Relaxed structures from a DFT study of interstitial H near the interface of pseudomorphic Si0.75Ge0.25 on Si(001)

They can include metastable forms and reference structures, such as a clean host or a free molecule. Learned potentials proposed many of the starting structures, and made any amorphous part.

A periodic cell (Ge60HSi420, net moment 1 μB), relaxed in HSE06:
481
Lattice="12.174 12.174 0 -12.174 12.174 0 0 0 32.9198" pbc="T T T"
Si -0.61 1.854 0.69
Ge -1.83 5.473 0.711
Si 1.831 6.682 0.705
Si -6.705 7.925 0.703
Si 5.471 7.925 0.702
Ge -3.053 9.133 0.711
Ge 9.12 9.134 0.711
Ge 0.631 10.305 0.687
Si -7.904 11.564 0.713
Si 4.271 11.564 0.712
Si -4.259 12.771 0.684
Si 7.915 12.772 0.684
Si -0.611 14.026 0.688
Si -9.136 15.204 0.708
Si 3.038 15.203 0.707
Si -5.494 16.46 0.686
Si 6.679 16.46 0.685
Ge -1.83 17.647 0.711
Si 1.83 18.856 0.705
Ge 0.63 22.48 0.688
Si -6.067 6.107 2.05
Ge 0.013 0.024 2.085
Si -1.204 3.63 2.103
Si 2.406 4.847 2.057
Si 6.107 6.108 2.05
Si -2.421 7.307 2.117
Si 1.233 8.475 2.105
Si -7.317 9.736 2.084
Si 4.859 9.736 2.082
Si -3.703 10.977 2.085
Si 8.47 10.978 2.084
Ge 0.014 12.197 2.084
Si -8.514 13.387 2.077
Si 3.661 13.387 2.076
Ge -4.864 14.616 2.079
Ge 7.31 14.616 2.08
Si -1.206 15.802 2.1
Si 2.406 17.02 2.055
Si -2.422 19.482 2.117
Si 1.231 20.649 2.105
Ge 4.25 5.493 3.435
Si -4.261 6.706 3.432
Ge 4.249 17.666 3.433
Si -4.262 18.882 3.433
Si -3.009 3.026 3.475
Si 0.604 4.272 3.458
Si -0.59 7.889 3.473
Si -9.134 9.132 3.463
Si 3.045 9.131 3.46
Si -5.504 10.349 3.458
Si 6.67 10.35 3.459
Ge -1.867 11.565 3.495
Ge 10.305 11.566 3.495
Si -10.308 12.781 3.465
Si 1.867 12.78 3.463
Si -6.704 13.966 3.458
Si 5.47 13.967 3.459
Si -3.009 15.2 3.474
Si 0.602 16.443 3.453
Si -0.592 20.064 3.473
Si 3.612 7.315 4.838
Si -4.877 8.511 4.783
Si 7.296 8.513 4.786
Si -1.196 9.703 4.823
Si -9.706 10.97 4.82
Si 2.475 10.969 4.815
Si -6.085 12.172 4.836
Si 6.09 12.173 4.837
Si 0.003 18.243 4.847
Si 3.61 19.488 4.835
Si -1.2 21.878 4.825
Ge 1.21 2.431 4.868
Ge -3.639 4.876 4.852
Si 0.007 6.073 4.855
Si -2.452 13.415 4.892
Si 9.719 13.416 4.894
Ge 1.211 14.604 4.866
Ge -7.304 15.795 4.875
Ge 4.87 15.796 4.876
Ge -3.64 17.049 4.851
Si 1.826 6.676 6.223
Ge -6.692 7.875 6.198
Ge 5.481 7.879 6.203
Ge -3.035 9.07 6.196
Ge 0.631 10.359 6.212
Si -7.911 11.611 6.196
Si 4.264 11.612 6.198
Si -4.286 12.81 6.219
Si 7.887 12.812 6.223
Si -1.788 17.633 6.25
Si 1.82 18.842 6.213
Ge -3.038 21.248 6.201
Ge 0.62 22.537 6.22
Si -0.641 1.822 6.27
Si 3.031 3.044 6.285
Si -1.787 5.459 6.251
Si -0.638 13.995 6.27
Si 3.03 15.217 6.284
Si -5.465 16.421 6.262
Si 6.71 16.421 6.263
Si -0.001 0.025 7.641
Si -1.214 3.646 7.64
Si 2.431 4.872 7.623
Si -2.449 7.24 7.618
Si 1.213 8.492 7.579
Ge -7.291 9.777 7.591
Ge 4.883 9.782 7.598
Ge -3.629 10.968 7.605
Ge 8.541 10.972 7.613
Si 0.014 12.193 7.63
Si -8.517 13.392 7.616
Si 3.659 13.394 7.619
Si -4.868 14.608 7.617
Si 7.306 14.609 7.62
Si -1.214 15.82 7.637
Si 2.428 17.045 7.621
Si -6.093 18.22 7.624
Si 6.081 18.219 7.623
Si -2.452 19.414 7.618
Si 1.201 20.654 7.566
Si 0.618 4.26 9.001
Si 4.262 5.439 8.989
Si -4.268 6.641 8.973
Ge -0.614 7.907 9.001
Ge 3.007 9.139 9.002
Si -5.459 10.345 8.992
Si 6.712 10.35 9.003
Si -1.778 11.557 9.001
Si 10.378 11.571 9.025
Si -10.339 12.797 8.985
Si 1.837 12.8 8.989
Si -6.695 14.02 8.974
Si 5.479 14.023 8.979
Si -3.045 15.197 8.992
Si 9.128 15.199 8.997
Si 0.614 16.435 9
Si 4.262 17.608 8.985
Si -4.27 18.814 8.974
Ge -0.62 20.083 9.002
Ge 3 21.289 8.975
Si -9.815 10.952 10.336
Si -2.415 13.366 10.333
Si 1.258 2.447 10.357
Si -3.688 4.837 10.354
Si 0.032 6.068 10.386
Ge 3.66 7.262 10.412
Ge -4.856 8.496 10.375
Ge 7.315 8.496 10.379
Si -1.215 9.754 10.408
Si 2.377 10.983 10.374
Ge -6.052 12.191 10.367
Ge 6.12 12.198 10.379
Si 9.734 13.382 10.369
Si 1.256 14.624 10.358
Si -7.305 15.81 10.376
Si 4.868 15.812 10.381
Si -3.689 17.01 10.353
Si 0.026 18.243 10.384
Ge 3.658 19.43 10.404
Si -1.222 21.932 10.413
Ge -0.578 1.792 11.747
Ge -1.852 5.502 11.734
Ge -7.966 11.525 11.714
Si -4.185 12.773 11.747
Ge -0.583 13.965 11.742
Ge -1.858 17.68 11.736
Si 3.05 3.056 11.756
Si 1.811 6.668 11.8
Si -6.674 7.858 11.792
Si 5.499 7.867 11.802
Si -3.03 9.152 11.777
Si 9.136 9.159 11.782
Si 0.609 10.338 11.769
Ge 4.221 11.577 11.764
Si 7.955 12.799 11.79
Si 3.046 15.227 11.759
Si -5.492 16.429 11.751
Si 6.689 16.422 11.752
Si 1.808 18.841 11.793
Si 0.608 22.509 11.767
Si -2.475 7.33 13.141
Si 1.24 8.525 13.128
Si -8.606 13.354 13.076
Si 3.61 13.415 13.15
Si -4.779 14.608 13.056
Si 7.324 14.623 13.128
Si -2.479 19.511 13.143
Si 1.239 20.694 13.123
Ge -1.216 3.654 13.179
Si 2.447 4.858 13.158
Ge -7.293 9.696 13.18
Ge 4.879 9.712 13.19
Si -3.637 10.96 13.15
Si 8.531 10.97 13.157
Si 0.012 12.131 13.163
Ge -1.222 15.83 13.177
Si 2.447 17.035 13.15
Si -6.074 18.231 13.168
Si 6.097 18.224 13.158
Si 0.015 24.302 13.164
Ge -6.568 13.611 14.225
Si 0.646 4.26 14.53
Si 4.238 5.554 14.528
Si -4.26 6.674 14.525
Ge -0.621 7.946 14.514
Si -5.423 10.304 14.544
Si -1.818 11.55 14.516
Si 10.357 11.552 14.521
Si -10.344 12.74 14.527
Si 1.822 12.759 14.521
Ge 5.476 14.004 14.529
Si -3.084 15.247 14.549
Si 9.095 15.237 14.542
Si 0.645 16.435 14.524
Si 4.263 17.649 14.528
Si -4.27 18.883 14.534
Ge -0.621 20.121 14.513
Si 3.007 9.137 14.56
Si 6.733 10.361 14.557
Si 3.019 21.271 14.551
H -6.979 14.928 15.264
Ge 1.233 2.421 15.921
Si -3.657 4.874 15.912
Ge 0.018 6.076 15.938
Si 3.643 7.342 15.922
Si -4.848 8.483 15.905
Si 7.312 8.53 15.912
Si -1.23 9.772 15.929
Si -9.743 10.933 15.902
Si 2.423 10.965 15.91
Si -6.06 12.063 15.938
Si 6.084 12.154 15.929
Ge -2.454 13.391 15.909
Ge 9.721 13.389 15.916
Ge 1.226 14.6 15.923
Si 4.871 15.856 15.925
Si -3.668 17.07 15.911
Ge 0.016 18.249 15.933
Si 3.658 19.464 15.909
Si -1.229 21.946 15.929
Si -7.4 16.157 16.16
Si -0.616 1.832 17.321
Si -1.851 5.467 17.301
Si 1.857 6.714 17.32
Si -6.69 7.916 17.265
Si 5.482 7.935 17.277
Si -3.046 9.129 17.281
Si 9.129 9.135 17.285
Si 0.602 10.367 17.282
Si -7.93 11.559 17.272
Si 4.249 11.564 17.278
Si -4.293 12.779 17.307
Si 7.878 12.771 17.311
Si -0.621 14.008 17.319
Si 3.075 15.232 17.305
Si 6.696 16.45 17.282
Si -1.854 17.645 17.3
Si 1.863 18.878 17.311
Si 0.606 22.534 17.28
Si 3.017 3.083 17.373
Si -5.445 16.513 17.352
Si -6.089 6.099 18.645
Si -2.437 7.309 18.649
Si -7.306 9.739 18.637
Si 4.866 9.75 18.648
Si 3.659 13.393 18.649
Si 7.294 14.618 18.649
Si 1.223 20.709 18.646
Si 0.002 0.002 18.658
Si -1.228 3.659 18.669
Si 2.411 4.9 18.709
Si 6.096 6.145 18.689
Si 1.215 8.543 18.652
Si -3.663 10.952 18.652
Si 8.514 10.952 18.658
Si -0.006 12.179 18.659
Si -8.508 13.392 18.651
Si -4.884 14.622 18.652
Si -1.232 15.833 18.665
Si 2.443 17.047 18.666
Si -2.437 19.487 18.651
Si 0.582 4.283 20.045
Si 4.265 5.497 20.031
Si -4.265 6.705 20.01
Si -0.612 7.921 20.01
Si -9.129 9.141 20.009
Si 3.042 9.143 20.014
Si -5.487 10.348 20.01
Si 6.689 10.354 20.018
Si -1.836 11.567 20.011
Si 10.345 11.566 20.013
Si -10.344 12.793 20.01
Si 1.827 12.791 20.009
Si -6.697 14.008 20.021
Si 5.477 14.006 20.016
Si -3.056 15.222 20.019
Si 9.119 15.218 20.018
Si 0.605 16.443 20.013
Si 4.267 17.66 20.018
Si -4.252 18.908 20.041
Si -0.605 20.093 20.005
Si 1.214 2.443 21.374
Si -3.66 4.877 21.372
Si -0.017 6.108 21.393
Si 3.648 7.321 21.384
Si -4.876 8.526 21.374
Si 7.305 8.547 21.398
Si -1.224 9.744 21.372
Si -9.736 10.967 21.371
Si 2.435 10.968 21.374
Si -6.087 12.177 21.372
Si 6.087 12.182 21.376
Si -2.443 13.394 21.373
Si 9.735 13.393 21.374
Si 1.214 14.615 21.37
Si -7.306 15.837 21.38
Si 4.868 15.832 21.376
Si -3.658 17.056 21.375
Si -0.001 18.27 21.371
Si 3.651 19.488 21.372
Si -1.218 21.916 21.372
Si -0.612 1.831 22.732
Si 3.039 3.054 22.734
Si -1.841 5.489 22.741
Si 1.821 6.708 22.74
Si -6.699 7.919 22.734
Si 5.475 7.924 22.743
Si -3.049 9.135 22.734
Si 9.135 9.146 22.745
Si 0.605 10.355 22.729
Si -7.913 11.574 22.733
Si 4.26 11.575 22.734
Si -4.264 12.784 22.735
Si 7.913 12.786 22.737
Si -0.613 14.005 22.729
Si 3.039 15.225 22.731
Si -5.479 16.442 22.738
Si 6.693 16.44 22.735
Si -1.827 17.659 22.731
Si 1.825 18.878 22.731
Si 0.609 22.529 22.729
Si -0.002 0.006 24.092
Si -1.221 3.658 24.092
Si 2.431 4.878 24.094
Si -6.091 6.092 24.093
Si 6.084 6.094 24.096
Si -2.445 7.312 24.099
Si 1.212 8.533 24.096
Si -7.306 9.746 24.091
Si 4.867 9.75 24.097
Si -3.655 10.961 24.096
Si 8.525 10.968 24.104
Si -0.004 12.18 24.091
Si -8.524 13.4 24.091
Si 3.649 13.4 24.091
Si -4.871 14.612 24.092
Si 7.304 14.613 24.093
Si -1.22 15.832 24.09
Si 2.431 17.051 24.09
Si -2.436 19.483 24.093
Si 1.215 20.703 24.091
Si -9.133 9.138 25.449
Si -3.045 3.046 25.453
Si 0.605 4.268 25.452
Si 4.258 5.483 25.452
Si -4.267 6.7 25.457
Si -0.614 7.919 25.454
Si 3.04 9.14 25.453
Si -5.482 10.351 25.453
Si 6.695 10.353 25.456
Si -1.828 11.571 25.454
Si 10.35 11.575 25.46
Si -10.35 12.79 25.451
Si 1.822 12.79 25.45
Si -6.698 14.004 25.45
Si 5.476 14.004 25.45
Si -3.045 15.22 25.451
Si 0.606 16.441 25.451
Si 4.257 17.656 25.45
Si -4.261 18.873 25.453
Si -0.61 20.092 25.452
Si 1.216 2.442 26.812
Si -3.657 4.87 26.813
Si -0.004 6.092 26.813
Si 3.649 7.311 26.807
Si -4.873 8.526 26.813
Si 7.305 8.525 26.811
Si -1.22 9.745 26.814
Si -9.74 10.964 26.809
Si 2.432 10.966 26.811
Si -6.092 12.178 26.811
Si 6.083 12.179 26.812
Si -2.436 13.396 26.815
Si 9.74 13.399 26.819
Si 1.216 14.616 26.811
Si -7.307 15.83 26.809
Si 4.867 15.829 26.808
Si -3.656 17.044 26.811
Si -0.003 18.266 26.812
Si 3.649 19.484 26.806
Si -1.218 21.918 26.813
Si -0.607 1.835 28.176
Si 3.044 3.048 28.17
Si -1.831 5.477 28.171
Si 1.825 6.702 28.169
Si -6.699 7.913 28.166
Si 5.477 7.912 28.164
Si -3.047 9.135 28.172
Si 9.13 9.135 28.172
Si 0.609 10.353 28.169
Si -7.917 11.57 28.172
Si 4.257 11.57 28.172
Si -4.266 12.785 28.17
Si 7.909 12.786 28.172
Si -0.608 14.006 28.173
Si 3.044 15.222 28.169
Si -5.483 16.434 28.171
Si 6.69 16.434 28.172
Si -1.83 17.65 28.169
Si 1.826 18.875 28.168
Si 0.611 22.526 28.169
Si 0.005 0.004 29.528
Si -1.218 3.657 29.539
Si 2.436 4.876 29.527
Si 6.077 6.086 29.526
Si -2.442 7.303 29.525
Si 1.22 8.527 29.528
Si -7.304 9.738 29.523
Si 4.871 9.737 29.521
Si -3.655 10.962 29.532
Si 8.52 10.962 29.532
Si 0.004 12.178 29.528
Si -8.523 13.398 29.533
Si 3.651 13.398 29.533
Si -4.877 14.607 29.532
Si 7.297 14.608 29.534
Si -1.219 15.829 29.537
Si 2.436 17.049 29.527
Si 6.077 18.26 29.527
Si -2.441 19.476 29.524
Si 1.221 20.701 29.529
Si 0.617 4.266 30.891
Si 4.256 5.48 30.896
Si -4.273 6.697 30.882
Si -0.611 7.908 30.875
Si -9.121 9.126 30.888
Si 3.054 9.126 30.887
Si -5.485 10.35 30.887
Si 6.69 10.35 30.886
Si -1.824 11.574 30.883
Si 10.351 11.575 30.884
Si -10.346 12.784 30.893
Si 1.828 12.784 30.892
Si -6.701 14.002 30.901
Si 5.473 14.002 30.901
Si -3.05 15.213 30.89
Si 9.124 15.214 30.891
Si 0.616 16.439 30.889
Si 4.255 17.654 30.897
Si -4.272 18.87 30.88
Si -0.611 20.082 30.875
Si -3.68 4.866 32.235
Si 0.02 6.098 32.243
Si -4.901 8.515 32.239
Si 7.274 8.515 32.237
Si -1.221 9.735 32.216
Si -9.699 10.961 32.238
Si 2.475 10.96 32.237
Si -3.68 17.04 32.234
Si 0.019 18.272 32.242
Si -1.221 21.909 32.217
Si 1.22 2.438 32.252
Si 3.65 7.304 32.264
Si -6.089 12.171 32.256
Si 6.086 12.171 32.256
Si -2.432 13.391 32.256
Si 9.742 13.393 32.257
Si 1.22 14.611 32.251
Si -7.318 15.828 32.261
Si 4.855 15.828 32.261
Si 3.649 19.478 32.264

A periodic cell (Ge60HSi420, charge -1), relaxed in HSE06:
481
Lattice="12.174 12.174 0 -12.174 12.174 0 0 0 32.9198" pbc="T T T"
Si -0.61 1.855 0.69
Ge -1.831 5.474 0.713
Si 1.83 6.683 0.707
Si -6.705 7.926 0.704
Si 5.469 7.926 0.705
Ge -3.054 9.135 0.712
Ge 9.12 9.135 0.713
Ge 0.63 10.307 0.689
Si -7.904 11.565 0.713
Si 4.271 11.564 0.713
Si -4.259 12.773 0.685
Si 7.914 12.773 0.685
Si -0.61 14.028 0.691
Si -9.137 15.205 0.709
Si 3.038 15.204 0.709
Si -5.495 16.462 0.688
Si 6.679 16.461 0.687
Ge -1.831 17.648 0.714
Si 1.829 18.856 0.706
Ge 0.63 22.481 0.689
Ge 0.013 0.026 2.086
Si -1.205 3.631 2.105
Si 2.406 4.849 2.059
Si -6.068 6.109 2.052
Si 6.106 6.109 2.053
Si -2.423 7.309 2.119
Si 1.232 8.477 2.108
Si -7.318 9.738 2.085
Si 4.857 9.738 2.086
Si -3.703 10.979 2.087
Si 8.47 10.979 2.087
Ge 0.014 12.198 2.087
Si -8.514 13.389 2.079
Si 3.661 13.387 2.078
Ge -4.863 14.617 2.082
Ge 7.31 14.617 2.082
Si -1.204 15.805 2.105
Si 2.406 17.022 2.058
Si -2.423 19.483 2.12
Si 1.23 20.649 2.106
Ge 4.249 5.496 3.439
Si -4.263 6.709 3.436
Ge 4.249 17.668 3.437
Si -4.263 18.884 3.437
Si -3.01 3.028 3.478
Si 0.603 4.275 3.459
Si -0.593 7.893 3.476
Si -9.135 9.133 3.463
Si 3.041 9.134 3.466
Si -5.505 10.352 3.46
Si 6.669 10.352 3.462
Ge -1.868 11.567 3.499
Ge 10.305 11.569 3.497
Si -10.309 12.784 3.467
Si 1.869 12.781 3.467
Si -6.705 13.969 3.462
Si 5.469 13.967 3.463
Si -3.009 15.203 3.479
Si 0.604 16.448 3.46
Si -0.592 20.066 3.477
Si 3.611 7.319 4.842
Si -4.879 8.515 4.787
Si 7.294 8.516 4.79
Si -1.197 9.707 4.83
Si -9.708 10.971 4.82
Si 2.47 10.972 4.826
Si -6.085 12.175 4.838
Si 6.088 12.174 4.842
Si 3.61 19.492 4.84
Si -1.2 21.883 4.828
Ge 1.21 2.435 4.87
Ge -3.641 4.878 4.855
Si 0.004 6.077 4.856
Si -2.453 13.417 4.896
Si 9.718 13.417 4.898
Ge 1.213 14.606 4.868
Ge -7.304 15.798 4.88
Ge 4.869 15.797 4.879
Ge -3.641 17.052 4.856
Si 0.005 18.249 4.857
Si 1.821 6.681 6.225
Ge -6.694 7.881 6.205
Ge 5.48 7.882 6.21
Ge -3.04 9.078 6.203
Ge 0.625 10.364 6.228
Si -7.915 11.611 6.196
Si 4.263 11.612 6.206
Si -4.288 12.815 6.224
Si 7.886 12.81 6.228
Si 1.822 18.854 6.226
Ge -3.038 21.253 6.202
Ge 0.62 22.542 6.224
Si -0.641 1.826 6.273
Si 3.03 3.049 6.29
Si -1.789 5.463 6.254
Si -0.635 13.995 6.271
Si 3.03 15.221 6.29
Si -5.466 16.427 6.269
Si 6.708 16.423 6.267
Si -1.789 17.637 6.256
Si -0.001 0.03 7.645
Si -1.216 3.65 7.643
Si 2.429 4.88 7.625
Si -2.452 7.246 7.619
Si 1.217 8.494 7.59
Ge -7.292 9.785 7.599
Ge 4.882 9.783 7.611
Ge -3.633 10.976 7.615
Ge 8.534 10.97 7.622
Si 0.003 12.2 7.647
Si -8.519 13.391 7.615
Si 3.657 13.396 7.623
Si -4.87 14.612 7.622
Si 7.302 14.61 7.625
Si -1.209 15.819 7.636
Si 2.428 17.051 7.627
Si -6.094 18.224 7.632
Si 6.08 18.222 7.627
Si -2.454 19.422 7.62
Si 1.207 20.67 7.584
Si 0.615 4.266 9.004
Si 4.254 5.452 8.992
Si -4.27 6.645 8.976
Ge -0.62 7.915 9.003
Ge 3.014 9.124 9.021
Si 6.713 10.335 9.021
Si -5.463 10.356 9.004
Si -1.795 11.576 9.028
Si 10.377 11.576 9.024
Si -10.341 12.806 8.992
Si 1.837 12.8 8.995
Si -6.702 14.019 8.973
Si 5.477 14.022 8.987
Si -3.038 15.198 8.99
Si 9.125 15.202 9
Si 0.614 16.44 9.006
Si 4.262 17.615 8.992
Si -4.27 18.833 8.977
Ge -0.621 20.088 9.006
Ge 3.004 21.316 9.002
Si -3.683 17.015 10.328
Si 1.258 2.456 10.364
Si -3.689 4.841 10.357
Si 0.028 6.078 10.385
Ge 3.703 7.268 10.448
Ge -4.857 8.501 10.378
Ge 7.28 8.479 10.414
Si -1.219 9.762 10.414
Si -9.799 10.987 10.375
Si 2.381 10.981 10.378
Ge -6.049 12.202 10.381
Ge 6.114 12.192 10.384
Si -2.446 13.382 10.371
Si 9.73 13.384 10.371
Si 1.255 14.625 10.36
Si -7.314 15.813 10.357
Si 4.865 15.815 10.385
Si 0.02 18.248 10.392
Ge 3.659 19.44 10.412
Si -1.223 21.939 10.412
Ge -0.582 1.794 11.747
Ge -1.852 5.505 11.737
Ge -0.585 13.972 11.745
Si -5.478 16.397 11.692
Ge -1.867 17.686 11.74
Si 3.049 3.062 11.762
Si 1.813 6.677 11.786
Si -6.674 7.873 11.799
Si -3.034 9.156 11.783
Si 9.131 9.165 11.77
Si 0.609 10.341 11.773
Ge -7.953 11.582 11.761
Ge 4.226 11.553 11.778
Si -4.221 12.806 11.802
Si 7.951 12.8 11.792
Si 3.045 15.224 11.764
Si 6.686 16.43 11.755
Si 1.807 18.845 11.796
Si 0.607 22.515 11.771
Si 5.552 7.721 11.905
Si 2.424 4.871 13.149
Si -2.475 7.334 13.143
Si 1.243 8.523 13.126
Si -8.565 13.416 13.149
Si 3.609 13.405 13.148
Si -4.859 14.646 13.124
Si 7.316 14.626 13.128
Si -2.465 19.536 13.141
Si 1.25 20.701 13.127
Ge -1.227 3.652 13.182
Ge -7.289 9.717 13.185
Ge 4.897 9.658 13.167
Si -3.641 10.968 13.151
Si 8.526 10.969 13.157
Si 0.009 12.134 13.164
Ge -1.221 15.833 13.18
Si 2.448 17.037 13.152
Si 6.096 18.235 13.161
Si 0.009 24.305 13.167
Si -5.986 17.964 13.365
H -5.542 16.653 14.334
Si 0.638 4.252 14.526
Si -4.268 6.703 14.53
Ge -0.618 7.947 14.512
Si 6.721 10.364 14.549
Si -1.823 11.558 14.52
Si 10.35 11.554 14.52
Si -10.348 12.749 14.52
Si 1.824 12.75 14.521
Ge -6.701 14.014 14.522
Ge 5.469 14.006 14.529
Si 9.082 15.246 14.542
Si -3.092 15.262 14.535
Si 0.646 16.437 14.525
Si 4.262 17.654 14.529
Ge -0.608 20.125 14.512
Si 4.197 5.487 14.558
Si 3.023 9.114 14.551
Si -5.436 10.363 14.554
Si -4.222 18.928 14.56
Si 3.026 21.284 14.555
Ge 1.234 2.417 15.927
Si -3.665 4.89 15.911
Ge 0.019 6.072 15.932
Si 3.634 7.31 15.918
Si -4.86 8.526 15.904
Si 7.321 8.553 15.916
Si -1.229 9.774 15.925
Si -9.742 10.945 15.904
Si 2.429 10.945 15.9
Si -6.094 12.159 15.919
Si 6.08 12.154 15.923
Ge -2.458 13.407 15.903
Ge 9.714 13.394 15.913
Ge 1.226 14.595 15.92
Si -7.305 15.868 15.912
Si 4.869 15.859 15.924
Si -3.667 17.078 15.899
Ge 0.015 18.248 15.937
Si 3.659 19.471 15.909
Si -1.229 21.948 15.928
Si -0.619 1.829 17.316
Si -1.851 5.467 17.296
Si 1.856 6.706 17.323
Si -6.69 7.92 17.266
Si 5.482 7.92 17.26
Si -3.045 9.134 17.28
Si 9.133 9.14 17.293
Si 0.606 10.359 17.278
Si -7.921 11.558 17.274
Si 4.249 11.555 17.272
Si -4.298 12.778 17.3
Si 7.875 12.768 17.307
Si -0.622 14.006 17.317
Si -9.087 15.223 17.305
Si 3.074 15.229 17.302
Si -5.48 16.459 17.265
Si 6.695 16.451 17.281
Si -1.855 17.633 17.299
Si 1.864 18.878 17.309
Si 0.607 22.535 17.278
Si -6.088 6.099 18.642
Si 6.087 6.098 18.638
Si -2.437 7.309 18.644
Si -7.308 9.738 18.638
Si 4.866 9.734 18.636
Si -3.663 10.955 18.648
Si -8.518 13.385 18.649
Si 3.66 13.387 18.643
Si -4.882 14.628 18.637
Si 7.296 14.617 18.645
Si -2.432 19.479 18.645
Si 1.222 20.708 18.644
Si -0.001 0 18.657
Si -1.228 3.655 18.663
Si 2.443 4.865 18.662
Si 1.214 8.535 18.652
Si 8.517 10.955 18.662
Si -0.002 12.175 18.653
Si -1.222 15.832 18.667
Si 2.445 17.045 18.663
Si 0.607 4.267 20.012
Si 4.268 5.485 20.011
Si -4.263 6.704 20.007
Si -0.612 7.917 20.007
Si -9.13 9.137 20.008
Si 3.044 9.138 20.008
Si -5.485 10.346 20.007
Si 6.686 10.344 20.009
Si -1.833 11.563 20.007
Si 10.346 11.566 20.015
Si -10.345 12.784 20.01
Si 1.829 12.787 20.005
Si -6.694 14.002 20.007
Si 5.478 14.001 20.011
Si -3.054 15.216 20.009
Si 9.121 15.216 20.014
Si 0.611 16.438 20.015
Si 4.269 17.658 20.015
Si -4.263 18.878 20.003
Si -0.607 20.09 20.003
Si 1.216 2.438 21.368
Si -3.657 4.874 21.367
Si -0.002 6.093 21.369
Si 3.65 7.309 21.368
Si -4.874 8.524 21.371
Si 7.301 8.522 21.371
Si -1.223 9.74 21.369
Si -9.738 10.96 21.372
Si 2.437 10.963 21.368
Si -6.086 12.176 21.367
Si 6.087 12.174 21.369
Si -2.44 13.391 21.367
Si 9.737 13.392 21.374
Si 1.219 14.611 21.369
Si -7.303 15.829 21.368
Si 4.871 15.828 21.372
Si -3.657 17.048 21.364
Si 0.001 18.267 21.369
Si 3.651 19.484 21.37
Si -1.218 21.912 21.369
Si -0.609 1.829 22.73
Si 3.042 3.049 22.727
Si -1.829 5.481 22.727
Si 1.825 6.701 22.729
Si -6.698 7.916 22.731
Si 5.476 7.915 22.73
Si -3.047 9.132 22.731
Si 9.129 9.131 22.729
Si 0.607 10.351 22.725
Si -7.912 11.57 22.729
Si 4.261 11.57 22.73
Si -4.262 12.78 22.73
Si 7.912 12.78 22.732
Si -0.611 14.001 22.725
Si 3.043 15.221 22.73
Si -5.478 16.436 22.729
Si 6.696 16.436 22.732
Si -1.829 17.654 22.724
Si 1.825 18.874 22.73
Si 0.608 22.524 22.729
Si -0.002 0.003 24.089
Si -1.219 3.655 24.089
Si 2.432 4.873 24.087
Si -6.089 6.088 24.09
Si 6.085 6.087 24.088
Si -2.437 7.305 24.089
Si 1.215 8.526 24.088
Si -7.305 9.743 24.089
Si 4.869 9.742 24.088
Si -3.654 10.957 24.093
Si 8.522 10.956 24.092
Si -0.003 12.177 24.087
Si -8.523 13.396 24.087
Si 3.651 13.395 24.089
Si -4.87 14.609 24.087
Si 7.305 14.608 24.089
Si -1.219 15.828 24.085
Si 2.433 17.047 24.088
Si -2.436 19.478 24.087
Si 1.215 20.699 24.091
Si -3.044 3.043 25.449
Si 0.607 4.265 25.449
Si 4.259 5.479 25.447
Si -4.262 6.695 25.45
Si -0.611 7.915 25.449
Si -9.132 9.135 25.448
Si 3.042 9.135 25.446
Si 6.694 10.348 25.45
Si -10.349 12.788 25.448
Si 1.824 12.787 25.447
Si -6.697 14.001 25.447
Si 5.478 14 25.448
Si -3.044 15.216 25.447
Si 0.606 16.438 25.448
Si 4.259 17.653 25.448
Si -4.261 18.868 25.448
Si -0.611 20.088 25.449
Si -5.481 10.348 25.451
Si -1.827 11.567 25.451
Si 10.348 11.567 25.451
Si 1.217 2.439 26.809
Si -3.656 4.867 26.809
Si -0.002 6.09 26.81
Si 3.65 7.307 26.803
Si -4.869 8.521 26.808
Si 7.305 8.52 26.807
Si -1.218 9.741 26.81
Si -9.74 10.962 26.807
Si 2.434 10.961 26.806
Si -6.091 12.175 26.808
Si 6.084 12.174 26.808
Si -2.435 13.394 26.812
Si 9.739 13.393 26.813
Si 1.216 14.613 26.809
Si -7.306 15.826 26.806
Si 4.868 15.826 26.807
Si -3.656 17.04 26.808
Si -0.003 18.262 26.81
Si 3.65 19.481 26.805
Si -1.218 21.914 26.81
Si -0.607 1.831 28.172
Si 3.045 3.046 28.168
Si -1.83 5.475 28.168
Si 1.827 6.7 28.166
Si -6.696 7.91 28.163
Si 5.478 7.91 28.162
Si -3.045 9.133 28.17
Si 9.129 9.132 28.169
Si 0.61 10.35 28.167
Si -7.916 11.568 28.17
Si 4.258 11.567 28.17
Si -4.266 12.783 28.168
Si 7.909 12.783 28.169
Si -0.608 14.004 28.172
Si 3.044 15.22 28.168
Si -5.483 16.432 28.169
Si 6.691 16.432 28.17
Si -1.83 17.648 28.168
Si 1.826 18.873 28.166
Si 0.61 22.524 28.167
Si -1.218 3.654 29.537
Si 2.437 4.874 29.526
Si 6.078 6.084 29.526
Si -2.441 7.301 29.524
Si 1.221 8.526 29.527
Si -7.302 9.736 29.52
Si 4.872 9.735 29.52
Si -3.654 10.96 29.53
Si 8.52 10.96 29.53
Si -12.169 12.176 29.527
Si 0.005 12.176 29.526
Si -8.522 13.396 29.532
Si 3.652 13.396 29.531
Si -4.876 14.606 29.532
Si 7.298 14.605 29.532
Si -1.219 15.827 29.537
Si 2.436 17.048 29.526
Si 6.078 18.258 29.526
Si -2.441 19.475 29.524
Si 1.221 20.699 29.527
Si 0.616 4.265 30.889
Si 4.256 5.48 30.897
Si -4.273 6.696 30.881
Si -0.61 7.908 30.875
Si -9.12 9.125 30.887
Si 3.054 9.125 30.887
Si -5.484 10.35 30.886
Si 6.691 10.349 30.886
Si -1.823 11.574 30.883
Si 10.351 11.574 30.883
Si -10.346 12.784 30.892
Si 1.828 12.783 30.892
Si -6.7 14.001 30.901
Si 5.473 14.001 30.9
Si -3.05 15.213 30.891
Si 9.124 15.213 30.891
Si 0.616 16.438 30.889
Si 4.255 17.653 30.896
Si -4.273 18.87 30.881
Si -0.611 20.081 30.875
Si -3.68 4.866 32.235
Si 0.02 6.098 32.243
Si -4.901 8.515 32.239
Si 7.274 8.514 32.239
Si -1.221 9.735 32.217
Si -9.699 10.96 32.237
Si 2.475 10.96 32.237
Si -3.68 17.04 32.235
Si 0.019 18.271 32.242
Si -1.221 21.909 32.217
Si 1.22 2.438 32.252
Si 3.65 7.304 32.265
Si -6.088 12.171 32.257
Si 6.086 12.17 32.256
Si -2.431 13.392 32.258
Si 9.742 13.392 32.257
Si 1.22 14.611 32.252
Si -7.318 15.828 32.262
Si 4.856 15.827 32.262
Si 3.649 19.478 32.264
